Relaxed structures from a DFT study of P at the coincidence interface of Ru(0001) with β-Si3N4(0001)

They can include metastable forms and reference structures, such as a clean host or a free molecule. Learned potentials proposed many of the starting structures, and made any amorphous part.

A periodic cell (N96PRu149Si72), relaxed in r2SCAN with the first 67 atoms held:
318
Lattice="13.5215 0 0 -6.7608 11.71 0 0 0 24.551" pbc="T T T"
Ru 2.24 0.791 0.638
Ru 4.955 5.45 0.638
Ru -3.128 5.488 0.618
Ru -0.438 5.472 0.638
Ru 6.314 7.772 0.618
Ru -3.189 10.163 0.618
Ru 4.944 0.763 0.735
Ru -0.457 0.888 0.662
Ru -1.814 3.144 0.735
Ru 6.22 3.066 0.662
Ru 9.002 3.11 0.68
Ru 7.588 5.405 0.707
Ru -1.715 7.775 0.707
Ru 0.995 7.759 0.662
Ru 3.627 7.806 0.735
Ru -0.434 10.147 0.68
Ru -5.877 10.243 0.707
Ru 4.95 10.166 0.68
Ru 7.614 0.785 0.839
Ru 10.392 0.82 0.839
Ru 3.578 3.05 0.823
Ru 0.849 3.183 0.823
Ru 2.329 5.48 0.823
Ru -4.508 7.808 0.788
Ru 2.273 10.108 0.839
N 11.282 1.07 21.818
N 2.063 1.39 21.819
N 6.953 1.432 21.818
N 4.525 4.998 21.819
N 0.169 5.326 21.819
N 8.827 5.316 21.804
N -2.257 8.893 21.804
N 2.044 9.211 21.818
N 6.948 9.215 21.804
Si 9.543 3.704 21.879
Si -1.563 5.524 21.944
Si 5.563 6.399 21.944
Si 5.194 9.401 21.879
Si -1.219 10.318 21.879
Si -4.003 11.5 21.944
N 4.497 0.027 22.009
Si 5.221 1.648 21.953
Si -1.186 2.462 21.953
N -2.228 3.9 22.009
Si 2.723 7.603 21.953
N 4.488 7.787 22.009
N 9.013 0.001 23.216
Si 10.805 0.17 23.215
Si 7.971 1.469 23.215
N 8.974 2.833 23.203
N 2.252 3.904 23.213
Si 8.375 6.158 23.232
N -4.508 7.808 23.184
Si -2.761 8.08 23.232
Si 7.904 9.185 23.232
Si 1.502 10.075 23.215
N -0.181 10.261 23.203
N 4.724 10.329 23.203
Si 1.597 2.174 23.281
Si 4.079 4.202 23.281
Si 1.082 5.337 23.281
N -0.166 2.264 23.372
N 4.882 2.631 23.372
N -2.109 6.414 23.38
N 6.606 6.427 23.38
N 2.041 6.818 23.372
N -4.501 10.583 23.38
Ru 10.338 3.924 2.738
Ru 4.982 8.604 2.739
Ru -1.807 10.903 2.737
Ru 0.911 1.545 2.779
Ru 3.593 1.511 2.809
Ru 6.287 1.575 2.789
Ru 11.732 1.581 2.789
Ru -0.496 3.942 2.807
Ru 2.251 3.907 2.821
Ru 4.965 3.93 2.781
Ru 7.647 3.892 2.763
Ru -1.831 6.238 2.847
Ru 0.875 6.247 2.781
Ru 9.007 6.205 2.758
Ru 3.655 6.266 2.808
Ru -3.121 8.61 2.759
Ru -0.435 8.59 2.765
Ru 2.257 8.569 2.788
Ru 7.622 8.616 2.757
Ru -4.491 10.919 2.846
Ru 6.298 10.949 2.765
Ru 8.991 1.586 2.863
Ru 6.31 6.274 2.852
Ru 0.891 10.905 2.864
Ru 3.63 10.942 2.864
Ru 2.242 0.782 4.91
Ru 4.955 0.778 4.937
Ru 7.638 0.786 4.935
Ru 10.361 0.801 4.933
Ru 13.06 0.786 4.924
Ru 0.88 3.122 4.925
Ru 3.611 3.118 4.93
Ru 6.3 3.126 4.941
Ru 9.005 3.147 4.925
Ru 11.697 3.128 4.936
Ru -0.461 5.474 4.911
Ru 2.245 5.487 4.93
Ru 4.957 5.47 4.919
Ru 7.654 5.463 4.91
Ru 10.348 5.461 4.927
Ru -1.809 7.822 4.907
Ru 0.894 7.812 4.929
Ru 3.602 7.818 4.95
Ru 6.292 7.822 4.923
Ru 9.005 7.811 4.917
Ru -3.15 10.15 4.924
Ru -0.479 10.145 4.925
Ru 2.254 10.139 4.936
Ru 4.964 10.139 4.927
Ru 7.645 10.151 4.909
Ru 2.241 3.912 7.047
Ru 9.005 6.269 7.041
Ru 7.657 8.58 7.046
Ru 0.889 1.575 7.088
Ru 3.598 1.589 7.095
Ru 6.3 1.596 7.099
Ru 9.009 1.576 7.09
Ru 11.725 1.557 7.085
Ru -0.447 3.896 7.091
Ru 4.944 3.915 7.099
Ru 7.659 3.913 7.068
Ru 10.363 3.895 7.076
Ru 3.583 6.247 7.097
Ru -1.814 6.262 7.083
Ru 0.893 6.252 7.092
Ru 6.297 6.253 7.096
Ru -3.187 8.591 7.057
Ru -0.464 8.605 7.07
Ru 2.221 8.587 7.096
Ru 4.934 8.594 7.089
Ru -4.525 10.934 7.084
Ru 0.885 10.942 7.087
Ru 3.588 10.936 7.085
Ru 6.295 10.935 7.063
Ru -1.806 10.951 7.071
Ru 2.238 0.81 9.164
Ru 7.654 0.808 9.209
Ru 10.357 0.782 9.218
Ru 13.081 0.756 9.243
Ru 4.949 0.863 9.214
Ru -1.758 3.085 9.209
Ru 8.994 3.133 9.212
Ru 6.31 3.176 9.249
Ru -0.449 5.464 9.162
Ru 4.954 5.478 9.21
Ru 7.684 5.487 9.171
Ru 10.336 5.48 9.151
Ru 3.516 7.778 9.212
Ru 6.297 7.79 9.189
Ru 8.998 7.812 9.237
Ru -1.841 7.875 9.153
Ru -3.167 10.144 9.152
Ru 7.606 10.099 9.152
Ru -0.457 10.168 9.213
Ru 2.22 10.155 9.214
Ru 4.934 10.174 9.193
Ru 0.885 3.096 9.258
Ru 3.614 3.146 9.254
Ru 2.206 5.49 9.257
Ru 0.837 7.815 9.251
Ru -1.858 6.292 11.115
Ru -4.536 10.875 11.114
Ru 2.235 3.911 11.249
Ru 10.493 3.92 11.215
P 6.572 6.342 11.181
Ru 4.828 8.537 11.213
Ru 3.55 10.915 11.249
Ru -1.889 11.047 11.216
Ru 11.715 1.426 11.286
Ru 9.012 1.562 11.263
Ru 6.415 1.655 11.286
Ru 4.948 3.962 11.342
Ru 9.077 6.21 11.332
Ru -3.137 8.642 11.321
Ru -0.568 8.595 11.333
Ru 7.615 8.619 11.311
Ru 2.114 8.668 11.292
Ru 6.365 10.87 11.305
Ru 0.915 11.001 11.265
Ru 0.962 1.509 11.362
Ru 3.568 1.692 11.381
Ru -0.362 3.892 11.376
Ru 7.676 3.998 11.35
Ru 0.811 6.217 11.351
Ru 3.469 6.193 11.375
N 2.113 1.388 13.221
N 4.551 5.017 13.185
N 0.161 5.291 13.222
N 8.679 5.275 13.227
N -2.136 8.767 13.223
N 11.343 1.201 13.325
N 6.83 1.358 13.32
Si 5.121 1.535 13.329
Si -1.194 2.605 13.329
Si 9.388 3.707 13.306
Si -1.572 5.584 13.279
Si 5.632 6.365 13.26
Si 2.869 7.534 13.328
N 4.659 7.846 13.306
N 2.177 9.099 13.334
N 7.022 9.317 13.253
Si 5.327 9.509 13.312
Si -1.136 10.165 13.307
Si -4.043 11.444 13.279
N 11.151 3.971 13.355
N -2.246 11.556 13.355
N 2.279 3.905 14.503
N 2.273 11.7 14.547
Si 10.786 0.243 14.621
Si 7.933 1.377 14.624
Si 1.587 2.295 14.616
Si 4.016 4.113 14.6
Si 1.215 5.295 14.617
Si 8.307 6.198 14.64
N -4.484 7.798 14.588
Si -2.732 7.966 14.639
Si 1.615 10.057 14.628
N -0.157 2.523 14.726
N 4.688 2.49 14.717
N 8.946 2.82 14.708
N -2.029 6.385 14.744
N 6.574 6.376 14.706
N 2.284 6.691 14.73
Si 8.015 9.232 14.653
N -0.142 10.222 14.707
N 4.76 10.346 14.701
N -4.503 10.645 14.747
N 4.53 0 16.108
N 11.286 1.046 16.11
N 2.037 1.432 16.096
N 6.986 1.417 16.112
Si 5.236 1.62 16.139
Si -1.192 2.468 16.14
Si 9.51 3.702 16.117
N 11.275 3.887 16.11
N 4.532 4.936 16.081
N 0.241 5.334 16.095
N 8.791 5.321 16.092
Si -1.521 5.502 16.142
Si 5.553 6.38 16.125
Si 2.757 7.61 16.143
N 4.515 7.81 16.098
N -2.23 8.842 16.09
N 2.053 9.224 16.118
N 6.999 9.237 16.099
Si 5.241 9.43 16.117
Si -1.189 10.272 16.116
Si -3.992 11.529 16.143
Si 10.782 0.19 17.535
Si 7.977 1.421 17.538
Si 1.55 2.287 17.536
N 2.266 3.903 17.514
Si 4.023 4.092 17.527
Si 1.222 5.329 17.537
Si 8.308 6.189 17.528
N -4.495 7.804 17.521
Si -2.737 7.99 17.527
Si 7.985 9.234 17.535
Si 1.552 10.088 17.54
N 2.264 11.707 17.528
N -0.21 2.457 17.581
N 4.753 2.484 17.575
N 9.006 2.862 17.554
N -2.005 6.377 17.575
N 6.544 6.36 17.563
N 2.251 6.765 17.582
N -0.21 10.261 17.555
N 4.755 10.288 17.551
N -4.509 10.678 17.578
N 4.511 0.003 19.027
N 11.294 1.033 18.979
N 2.024 1.423 18.983
N 6.987 1.45 18.979
Si 5.227 1.62 19.024
Si -1.201 2.474 19.025
Si 9.519 3.713 18.989
N -2.245 3.903 19.027
N 4.529 4.939 18.975
N 0.23 5.347 18.98
N 8.781 5.323 18.967
Si -1.531 5.518 19.021
Si 5.555 6.378 19.013
Si 2.754 7.614 19.027
N 4.513 7.803 19.023
N -2.232 8.84 18.966
N 2.019 9.223 18.983
N 6.991 9.252 18.969
Si 5.228 9.42 18.989
Si -1.207 10.285 18.988
Si -4.005 11.523 19.023
N 9.016 0 20.438
Si 10.779 0.181 20.406
Si 7.978 1.437 20.409
Si 1.542 2.287 20.418
N 9.021 2.866 20.419
N 2.257 3.905 20.438
Si 4.015 4.095 20.414
Si 1.212 5.331 20.419
Si 8.299 6.194 20.396
N -4.505 7.807 20.418
Si -2.749 7.992 20.396
Si 7.979 9.234 20.4
Si 1.53 10.093 20.408
N -0.229 10.281 20.42
N 4.736 10.273 20.417
N -0.214 2.462 20.471
N 4.74 2.487 20.467
N -2.026 6.381 20.464
N 6.542 6.373 20.462
N 2.244 6.762 20.47
N -4.509 10.666 20.466

A periodic cell (N96PRu149Si72), relaxed in r2SCAN with the first 67 atoms held:
318
Lattice="13.5215 0 0 -6.7608 11.71 0 0 0 24.551" pbc="T T T"
Ru 2.24 0.791 0.638
Ru 4.955 5.45 0.638
Ru -3.128 5.488 0.618
Ru -0.438 5.472 0.638
Ru 6.314 7.772 0.618
Ru -3.189 10.163 0.618
Ru 4.944 0.763 0.735
Ru -0.457 0.888 0.662
Ru -1.814 3.144 0.735
Ru 6.22 3.066 0.662
Ru 9.002 3.11 0.68
Ru 7.588 5.405 0.707
Ru -1.715 7.775 0.707
Ru 0.995 7.759 0.662
Ru 3.627 7.806 0.735
Ru -0.434 10.147 0.68
Ru -5.877 10.243 0.707
Ru 4.95 10.166 0.68
Ru 7.614 0.785 0.839
Ru 10.392 0.82 0.839
Ru 3.578 3.05 0.823
Ru 0.849 3.183 0.823
Ru 2.329 5.48 0.823
Ru -4.508 7.808 0.788
Ru 2.273 10.108 0.839
N 11.282 1.07 21.818
N 2.063 1.39 21.819
N 6.953 1.432 21.818
N 4.525 4.998 21.819
N 0.169 5.326 21.819
N 8.827 5.316 21.804
N -2.257 8.893 21.804
N 2.044 9.211 21.818
N 6.948 9.215 21.804
Si 9.543 3.704 21.879
Si -1.563 5.524 21.944
Si 5.563 6.399 21.944
Si 5.194 9.401 21.879
Si -1.219 10.318 21.879
Si -4.003 11.5 21.944
N 4.497 0.027 22.009
Si 5.221 1.648 21.953
Si -1.186 2.462 21.953
N -2.228 3.9 22.009
Si 2.723 7.603 21.953
N 4.488 7.787 22.009
N 9.013 0.001 23.216
Si 10.805 0.17 23.215
Si 7.971 1.469 23.215
N 8.974 2.833 23.203
N 2.252 3.904 23.213
Si 8.375 6.158 23.232
N -4.508 7.808 23.184
Si -2.761 8.08 23.232
Si 7.904 9.185 23.232
Si 1.502 10.075 23.215
N -0.181 10.261 23.203
N 4.724 10.329 23.203
Si 1.597 2.174 23.281
Si 4.079 4.202 23.281
Si 1.082 5.337 23.281
N -0.166 2.264 23.372
N 4.882 2.631 23.372
N -2.109 6.414 23.38
N 6.606 6.427 23.38
N 2.041 6.818 23.372
N -4.501 10.583 23.38
Ru 10.34 3.926 2.736
Ru 4.984 8.605 2.736
Ru -1.807 10.903 2.736
Ru 0.914 1.545 2.78
Ru 3.594 1.513 2.808
Ru 6.288 1.574 2.787
Ru 11.736 1.585 2.786
Ru -0.494 3.944 2.808
Ru 2.252 3.909 2.821
Ru 4.966 3.93 2.78
Ru 7.648 3.895 2.762
Ru -1.827 6.241 2.844
Ru 0.877 6.25 2.782
Ru 9.011 6.208 2.757
Ru 3.655 6.269 2.808
Ru 6.311 6.276 2.843
Ru -3.118 8.612 2.757
Ru -0.434 8.591 2.761
Ru 2.256 8.568 2.786
Ru 7.625 8.618 2.758
Ru -4.49 10.921 2.846
Ru 6.301 10.951 2.762
Ru 8.992 1.588 2.86
Ru 0.891 10.907 2.86
Ru 3.63 10.944 2.867
Ru -0.456 0.788 4.927
Ru 2.246 0.784 4.913
Ru 4.955 0.781 4.936
Ru 7.638 0.788 4.93
Ru 10.367 0.803 4.928
Ru 0.884 3.125 4.929
Ru 3.612 3.123 4.928
Ru 6.304 3.129 4.925
Ru 11.705 3.133 4.931
Ru 9.011 3.16 4.919
Ru -0.455 5.477 4.912
Ru 2.249 5.487 4.929
Ru 4.958 5.473 4.912
Ru 7.662 5.468 4.905
Ru 10.353 5.463 4.923
Ru -4.511 7.816 4.907
Ru -1.802 7.824 4.905
Ru 0.895 7.811 4.926
Ru 3.609 7.824 4.936
Ru 6.3 7.827 4.92
Ru -0.479 10.147 4.921
Ru 2.256 10.144 4.929
Ru 4.971 10.144 4.919
Ru -3.148 10.153 4.924
Ru 7.649 10.157 4.91
Ru 2.25 3.918 7.049
Ru 9.016 6.276 7.046
Ru -3.173 8.598 7.049
Ru 0.89 1.576 7.098
Ru 3.602 1.595 7.097
Ru 6.307 1.595 7.093
Ru 8.99 1.591 7.056
Ru 11.747 1.57 7.066
Ru -0.442 3.903 7.097
Ru 4.946 3.913 7.088
Ru 7.663 3.924 7.06
Ru 10.373 3.904 7.075
Ru -1.803 6.269 7.085
Ru 0.904 6.26 7.096
Ru 3.582 6.259 7.098
Ru 6.312 6.258 7.082
Ru -0.453 8.61 7.074
Ru 2.238 8.577 7.065
Ru 4.93 8.601 7.07
Ru 7.671 8.588 7.052
Ru -4.516 10.938 7.088
Ru 3.599 10.938 7.082
Ru 6.297 10.947 7.069
Ru -1.8 10.953 7.072
Ru 0.877 10.955 7.06
Ru 10.35 0.831 9.131
Ru 6.309 7.838 9.144
Ru 2.241 0.816 9.164
Ru 7.651 0.813 9.201
Ru 4.949 0.866 9.213
Ru -1.751 3.08 9.217
Ru 9.01 3.136 9.194
Ru 6.318 3.179 9.239
Ru -0.431 5.472 9.167
Ru 4.934 5.466 9.162
Ru 7.715 5.479 9.155
Ru 10.35 5.484 9.154
Ru -4.509 7.818 9.236
Ru 3.536 7.804 9.234
Ru -1.825 7.882 9.157
Ru 7.614 10.112 9.158
Ru -3.152 10.15 9.159
Ru -0.44 10.176 9.217
Ru 2.207 10.152 9.153
Ru 4.944 10.165 9.215
Ru 13.075 0.753 9.267
Ru 0.893 3.102 9.271
Ru 3.629 3.15 9.265
Ru 2.218 5.497 9.271
Ru 0.868 7.827 9.26
P 3.462 11.023 10.973
Ru -1.84 6.29 11.119
Ru 6.347 6.293 11.111
Ru -4.528 10.891 11.114
Ru 8.992 1.603 11.248
Ru 10.498 3.915 11.222
Ru -1.85 11.046 11.219
Ru 11.639 1.325 11.321
Ru 6.407 1.661 11.284
Ru 2.253 3.913 11.262
Ru 7.707 3.994 11.303
Ru 9.037 6.194 11.313
Ru 4.911 8.482 11.252
Ru -3.112 8.646 11.313
Ru -0.548 8.572 11.34
Ru 7.608 8.597 11.306
Ru 2.145 8.703 11.309
Ru 6.426 10.87 11.349
Ru 0.947 11.039 11.289
Ru 0.964 1.506 11.369
Ru 3.556 1.67 11.394
Ru -0.349 3.902 11.384
Ru 4.965 3.994 11.35
Ru 0.832 6.245 11.368
Ru 3.551 6.181 11.369
N 2.115 1.374 13.228
N 4.523 4.997 13.225
N 0.166 5.287 13.223
N 8.687 5.265 13.228
N -2.145 8.753 13.23
N 7.05 9.329 13.246
N 11.358 1.187 13.343
N 6.826 1.341 13.314
Si 5.114 1.524 13.333
Si -1.183 2.589 13.317
Si 9.394 3.698 13.309
Si -1.57 5.572 13.284
Si 5.639 6.346 13.288
Si 2.857 7.526 13.338
N 2.12 9.06 13.347
Si 5.354 9.459 13.348
Si -1.145 10.148 13.316
Si -4.039 11.43 13.288
N 11.159 3.956 13.356
N 4.636 7.841 13.372
N -2.246 11.544 13.362
N 2.266 3.884 14.523
N 2.267 11.683 14.541
Si 10.78 0.226 14.623
Si 7.931 1.364 14.622
Si 1.581 2.278 14.624
Si 4.001 4.093 14.622
Si 1.212 5.279 14.626
Si 8.294 6.182 14.642
N -4.487 7.782 14.593
Si -2.736 7.951 14.644
Si 1.602 10.04 14.632
N -0.159 2.509 14.725
N 4.683 2.472 14.726
N 8.945 2.807 14.708
N -2.03 6.372 14.748
N 6.57 6.358 14.747
N 2.285 6.667 14.738
Si 8.025 9.219 14.662
N -0.152 10.214 14.715
N 4.757 10.331 14.698
N -4.496 10.632 14.755
N 11.28 1.033 16.11
N 2.032 1.417 16.102
N 6.984 1.407 16.112
Si 5.234 1.608 16.145
Si -1.196 2.454 16.137
Si 9.507 3.692 16.119
N 11.272 3.874 16.11
N 4.522 4.922 16.098
N 0.235 5.322 16.102
N 8.792 5.309 16.096
Si -1.526 5.489 16.147
Si 5.548 6.363 16.145
Si 2.753 7.596 16.148
N 4.511 7.797 16.118
N -2.235 8.83 16.094
N 2.049 9.212 16.122
N 6.995 9.23 16.1
Si 5.235 9.416 16.124
Si -1.194 10.261 16.122
N -2.234 11.698 16.118
Si -3.992 11.519 16.152
Si 10.778 0.182 17.538
Si 7.975 1.412 17.539
Si 1.544 2.276 17.54
N 2.26 3.892 17.524
Si 4.017 4.08 17.539
Si 1.217 5.318 17.543
Si 8.304 6.178 17.53
N -4.5 7.795 17.524
Si -2.742 7.981 17.53
Si 7.982 9.224 17.538
Si 1.549 10.079 17.541
N 2.26 11.697 17.529
N -0.215 2.446 17.58
N 4.75 2.473 17.581
N 9.003 2.853 17.557
N 6.541 6.349 17.58
N -2.01 6.368 17.578
N 2.245 6.755 17.588
N -0.213 10.251 17.558
N 4.751 10.28 17.554
N -4.511 10.667 17.585
N 11.29 1.028 18.979
N 2.021 1.416 18.986
N 6.986 1.443 18.981
Si 5.225 1.613 19.028
Si -1.204 2.468 19.024
Si 9.517 3.707 18.99
N -2.247 3.897 19.029
N 4.524 4.932 18.982
N 0.226 5.34 18.985
N 8.78 5.317 18.971
Si -1.534 5.511 19.024
Si 5.553 6.371 19.022
Si 2.751 7.607 19.03
N 4.51 7.796 19.031
N -2.234 8.834 18.967
N 2.018 9.217 18.986
N 6.987 9.246 18.972
Si 5.224 9.413 18.992
Si -1.209 10.278 18.991
Si -4.007 11.517 19.026
N -2.252 11.706 19.032
Si 10.778 0.178 20.408
Si 7.978 1.433 20.409
Si 1.54 2.284 20.418
N 9.02 2.863 20.422
N 2.255 3.901 20.442
Si 4.013 4.091 20.418
Si 1.211 5.328 20.42
Si 8.298 6.191 20.396
N -4.506 7.804 20.419
Si -2.751 7.989 20.398
Si 7.978 9.231 20.401
Si 1.529 10.091 20.408
N -0.229 10.278 20.421
N 4.734 10.271 20.419
N 2.255 11.707 20.44
N -0.215 2.459 20.47
N 4.738 2.483 20.469
N -2.028 6.378 20.466
N 6.542 6.37 20.467
N 2.242 6.759 20.474
N -4.51 10.662 20.47

A periodic cell (N96PRu149Si72), relaxed in r2SCAN with the first 67 atoms held:
318
Lattice="13.5215 0 0 -6.7608 11.71 0 0 0 24.551" pbc="T T T"
Ru 2.24 0.791 0.638
Ru 4.955 5.45 0.638
Ru -3.128 5.488 0.618
Ru -0.438 5.472 0.638
Ru 6.314 7.772 0.618
Ru -3.189 10.163 0.618
Ru 4.944 0.763 0.735
Ru -0.457 0.888 0.662
Ru -1.814 3.144 0.735
Ru 6.22 3.066 0.662
Ru 9.002 3.11 0.68
Ru 7.588 5.405 0.707
Ru -1.715 7.775 0.707
Ru 0.995 7.759 0.662
Ru 3.627 7.806 0.735
Ru -0.434 10.147 0.68
Ru -5.877 10.243 0.707
Ru 4.95 10.166 0.68
Ru 7.614 0.785 0.839
Ru 10.392 0.82 0.839
Ru 3.578 3.05 0.823
Ru 0.849 3.183 0.823
Ru 2.329 5.48 0.823
Ru -4.508 7.808 0.788
Ru 2.273 10.108 0.839
N 11.282 1.07 21.818
N 2.063 1.39 21.819
N 6.953 1.432 21.818
N 4.525 4.998 21.819
N 0.169 5.326 21.819
N 8.827 5.316 21.804
N -2.257 8.893 21.804
N 2.044 9.211 21.818
N 6.948 9.215 21.804
Si 9.543 3.704 21.879
Si -1.563 5.524 21.944
Si 5.563 6.399 21.944
Si 5.194 9.401 21.879
Si -1.219 10.318 21.879
Si -4.003 11.5 21.944
N 4.497 0.027 22.009
Si 5.221 1.648 21.953
Si -1.186 2.462 21.953
N -2.228 3.9 22.009
Si 2.723 7.603 21.953
N 4.488 7.787 22.009
N 9.013 0.001 23.216
Si 10.805 0.17 23.215
Si 7.971 1.469 23.215
N 8.974 2.833 23.203
N 2.252 3.904 23.213
Si 8.375 6.158 23.232
N -4.508 7.808 23.184
Si -2.761 8.08 23.232
Si 7.904 9.185 23.232
Si 1.502 10.075 23.215
N -0.181 10.261 23.203
N 4.724 10.329 23.203
Si 1.597 2.174 23.281
Si 4.079 4.202 23.281
Si 1.082 5.337 23.281
N -0.166 2.264 23.372
N 4.882 2.631 23.372
N -2.109 6.414 23.38
N 6.606 6.427 23.38
N 2.041 6.818 23.372
N -4.501 10.583 23.38
Ru 10.336 3.919 2.737
Ru 4.982 8.602 2.735
Ru -1.807 10.9 2.735
Ru 0.912 1.54 2.779
Ru 3.594 1.508 2.802
Ru 6.287 1.569 2.788
Ru 11.732 1.574 2.786
Ru -0.496 3.941 2.808
Ru 2.255 3.905 2.818
Ru 4.965 3.925 2.78
Ru 7.646 3.89 2.763
Ru -1.832 6.236 2.836
Ru 0.874 6.246 2.776
Ru 9.005 6.202 2.756
Ru 3.654 6.266 2.809
Ru 6.309 6.27 2.845
Ru -3.121 8.61 2.756
Ru -0.435 8.588 2.762
Ru 2.254 8.568 2.786
Ru 7.621 8.612 2.758
Ru -4.493 10.915 2.841
Ru 6.298 10.945 2.762
Ru 8.989 1.581 2.861
Ru 0.891 10.902 2.863
Ru 3.63 10.938 2.863
Ru 2.245 0.773 4.901
Ru 4.954 0.771 4.933
Ru 7.637 0.779 4.932
Ru 10.353 0.786 4.932
Ru 13.059 0.773 4.922
Ru 0.878 3.117 4.915
Ru 3.615 3.111 4.928
Ru 6.301 3.12 4.929
Ru 9.003 3.142 4.92
Ru 11.695 3.121 4.927
Ru -0.466 5.473 4.907
Ru 2.245 5.48 4.919
Ru 4.954 5.464 4.912
Ru 7.656 5.455 4.91
Ru 10.346 5.454 4.913
Ru -1.811 7.823 4.896
Ru 0.894 7.808 4.924
Ru 3.6 7.816 4.936
Ru 6.295 7.816 4.926
Ru 9.004 7.806 4.905
Ru -3.153 10.146 4.92
Ru -0.481 10.141 4.926
Ru 2.252 10.133 4.933
Ru 4.965 10.131 4.922
Ru 7.642 10.147 4.911
Ru 2.256 3.917 7.018
Ru 9.009 6.254 7.049
Ru -3.188 8.59 7.046
Ru 7.662 8.573 7.048
Ru 0.881 1.549 7.058
Ru 11.727 1.505 7.056
Ru 3.6 1.582 7.081
Ru 6.298 1.584 7.096
Ru 9.007 1.562 7.088
Ru -0.448 3.894 7.069
Ru 4.946 3.9 7.091
Ru 7.66 3.897 7.071
Ru 10.355 3.895 7.056
Ru 0.903 6.244 7.07
Ru 3.569 6.239 7.098
Ru 6.306 6.24 7.086
Ru -1.837 6.268 7.058
Ru -0.463 8.596 7.071
Ru 2.218 8.573 7.091
Ru 4.927 8.585 7.077
Ru -4.532 10.93 7.078
Ru -1.812 10.942 7.079
Ru 0.882 10.933 7.088
Ru 3.586 10.914 7.09
Ru 6.287 10.919 7.071
Ru 2.231 0.833 9.13
Ru 11.73 3.038 9.099
Ru -0.48 5.494 9.119
Ru 6.304 7.813 9.149
Ru -1.851 7.88 9.139
Ru 10.342 0.746 9.215
Ru 7.644 0.798 9.21
Ru 4.93 0.851 9.212
Ru 0.916 3.074 9.175
Ru 9.031 3.119 9.22
Ru 7.715 5.447 9.165
Ru 4.916 5.451 9.164
Ru 10.342 5.474 9.158
Ru 3.516 7.771 9.223
Ru 8.993 7.801 9.233
Ru -3.188 10.144 9.161
Ru 2.211 10.128 9.218
Ru 4.93 10.148 9.216
Ru 7.604 10.097 9.157
Ru -0.464 10.159 9.211
Ru 13.086 0.749 9.277
Ru 3.621 3.131 9.269
Ru 6.316 3.162 9.253
Ru 2.197 5.482 9.271
Ru 0.833 7.781 9.256
P -0.321 3.872 10.93
Ru 6.35 6.262 11.109
Ru -1.907 6.358 11.146
Ru -4.577 10.975 11.107
Ru 10.709 3.908 11.221
Ru 4.887 8.471 11.223
Ru -1.91 11.037 11.219
Ru 11.649 1.337 11.299
Ru 9.008 1.51 11.262
Ru 6.403 1.643 11.284
Ru 2.272 3.907 11.264
Ru 4.95 3.992 11.349
Ru 7.707 3.986 11.33
Ru 9.043 6.171 11.32
Ru -3.146 8.648 11.299
Ru -0.576 8.591 11.329
Ru 2.096 8.626 11.293
Ru 7.585 8.575 11.31
Ru 3.5 10.901 11.266
Ru 0.903 10.986 11.261
Ru 3.479 1.655 11.41
Ru 0.716 6.084 11.372
Ru 3.498 6.153 11.421
Ru 6.361 10.84 11.353
Ru 0.755 1.724 11.554
N 2.096 1.419 13.241
N 4.508 5.042 13.22
N 8.759 5.251 13.232
N -2.136 8.77 13.221
N 7.027 9.37 13.223
N 11.321 1.187 13.34
N 6.827 1.392 13.318
Si 5.111 1.559 13.324
Si -1.078 2.482 13.321
Si 9.525 3.703 13.283
N -2.188 3.926 13.295
N 0.228 5.535 13.34
Si -1.481 5.598 13.302
Si 5.649 6.382 13.284
N 2.163 9.106 13.326
Si 5.318 9.538 13.321
Si -1.146 10.174 13.312
Si -4.053 11.47 13.285
Si 2.902 7.558 13.357
N 4.665 7.889 13.364
N -2.253 11.574 13.357
Si 10.774 0.246 14.645
Si 7.946 1.405 14.612
N 2.266 3.937 14.553
Si 4 4.13 14.625
Si 8.319 6.186 14.631
N -4.489 7.802 14.568
Si -2.733 7.961 14.633
Si 8.02 9.243 14.639
Si 1.61 10.063 14.631
N 2.264 11.708 14.551
Si 1.606 2.323 14.656
N 4.677 2.501 14.72
N 9.007 2.826 14.681
Si 1.246 5.375 14.673
N 6.589 6.365 14.737
N -0.145 10.228 14.707
N 4.762 10.361 14.72
N -4.499 10.658 14.747
N -0.133 2.501 14.767
N -2.057 6.369 14.751
N 2.36 6.719 14.772
N 4.541 0.006 16.11
N 11.284 1.057 16.124
N 2.062 1.441 16.119
N 6.998 1.448 16.101
Si 5.242 1.632 16.137
Si 9.526 3.71 16.111
N -2.233 3.896 16.114
N 4.54 4.943 16.102
N 8.8 5.322 16.094
N 0.249 5.366 16.131
Si 5.57 6.381 16.144
N 4.547 7.825 16.133
N -2.229 8.842 16.087
N 2.065 9.238 16.124
N 7.011 9.251 16.091
Si 5.256 9.442 16.128
Si -1.187 10.273 16.117
Si -3.981 11.536 16.15
Si -1.188 2.475 16.156
Si -1.515 5.513 16.151
Si 2.794 7.633 16.174
N 9.027 0.006 17.534
Si 10.785 0.198 17.545
Si 7.983 1.433 17.534
N 9.015 2.869 17.549
N 2.271 3.912 17.537
Si 4.029 4.098 17.54
Si 8.316 6.189 17.529
N -4.491 7.807 17.517
Si -2.735 7.993 17.527
Si 7.994 9.237 17.53
Si 1.556 10.097 17.544
Si 1.557 2.294 17.553
N -0.203 2.46 17.595
N 4.758 2.488 17.578
Si 1.231 5.342 17.561
N -2.006 6.382 17.584
N 6.555 6.361 17.583
N 2.267 6.775 17.6
N -0.207 10.264 17.556
N 4.763 10.299 17.56
N -4.5 10.68 17.58
N 4.515 0.005 19.03
N 11.295 1.04 18.987
N 2.029 1.425 18.994
N 6.992 1.455 18.976
Si 5.231 1.623 19.024
Si -1.198 2.478 19.033
Si 9.524 3.716 18.988
N -2.24 3.906 19.033
N 4.535 4.942 18.986
N 8.788 5.326 18.97
N 0.232 5.356 18.995
Si -1.528 5.523 19.026
Si 5.561 6.381 19.023
Si 2.762 7.621 19.041
N 4.521 7.808 19.039
N -2.23 8.844 18.967
N 2.025 9.23 18.988
N 6.997 9.256 18.966
Si 5.234 9.425 18.993
Si -1.204 10.287 18.989
Si -4.001 11.525 19.027
N 9.017 0.003 20.442
Si 10.78 0.182 20.409
Si 7.98 1.439 20.407
Si 1.544 2.289 20.423
N 9.022 2.868 20.418
N 2.259 3.906 20.447
Si 4.018 4.095 20.417
Si 1.215 5.333 20.426
Si 8.302 6.196 20.397
N -4.503 7.808 20.418
Si -2.748 7.994 20.395
Si 7.981 9.235 20.399
Si 1.531 10.097 20.41
N -0.227 10.283 20.422
N 4.739 10.277 20.421
N -0.211 2.465 20.477
N 4.742 2.487 20.468
N -2.026 6.384 20.468
N 6.547 6.375 20.47
N 2.246 6.764 20.477
N -4.507 10.666 20.468
